Relaxed point defects in NiTaPd (P4/nmm)

Each is one defect in a periodic cell, named by the atoms that it adds and removes. Nearby atoms may have rearranged, and its site needn't be the most stable one. Unless it was free, the lattice is the bulk crystal's, which may come from another functional.

One Ni vacancy (Ni17Pd18Ta18), relaxed in r2SCAN:
53
Lattice="3.2455 3.2455 -8.2009 0 9.7364 0 9.7364 -3.2455 0" pbc="T T T"
Ni 10.616 0.8 -7.576
Ni 7.239 4.073 -7.57
Ni 10.539 4.076 -7.568
Ni 4.043 7.23 -7.571
Ni 7.325 7.313 -7.564
Ni 10.524 7.297 -7.571
Ni 7.305 10.528 -7.566
Ni 4.076 10.62 -7.572
Ta 5.683 2.445 -6.324
Ta 8.926 2.435 -6.303
Ta 12.173 2.424 -6.332
Ta 5.669 5.676 -6.321
Ta 8.935 5.68 -6.296
Ta 12.174 5.688 -6.305
Ta 5.673 8.921 -6.298
Ta 8.918 8.928 -6.298
Ta 12.177 8.927 -6.334
Pd 4.049 4.047 -4.997
Pd 7.289 0.824 -4.897
Pd 10.53 0.811 -4.902
Pd 10.576 4.035 -4.902
Pd 7.33 4.071 -4.894
Pd 4.039 7.323 -4.893
Pd 7.28 7.279 -4.9
Pd 10.567 7.328 -4.907
Pd 4.063 10.541 -4.898
Pd 8.925 -0.833 -3.301
Pd 2.433 2.436 -3.293
Pd 8.926 2.437 -3.295
Pd 5.672 2.458 -3.305
Pd 2.451 5.654 -3.299
Pd 5.65 5.661 -3.307
Pd 8.965 5.703 -3.3
Pd 5.682 8.923 -3.293
Pd 2.409 8.953 -3.289
Ta 4.052 0.815 -1.889
Ta 7.3 0.815 -1.895
Ta 0.804 4.046 -1.889
Ta 4.054 4.052 -1.872
Ta 7.307 4.065 -1.898
Ta 0.821 7.305 -1.89
Ta 4.049 7.304 -1.894
Ta 7.304 7.292 -1.894
Ta 0.811 0.819 -1.791
Ni 5.682 -0.815 -0.616
Ni 8.898 -0.806 -0.636
Ni 2.431 2.445 -0.626
Ni 5.682 2.431 -0.625
Ni 8.924 2.445 -0.618
Ni 2.428 5.671 -0.616
Ni 5.682 5.688 -0.627
Ni 8.933 5.665 -0.635
Ni 2.447 8.929 -0.628
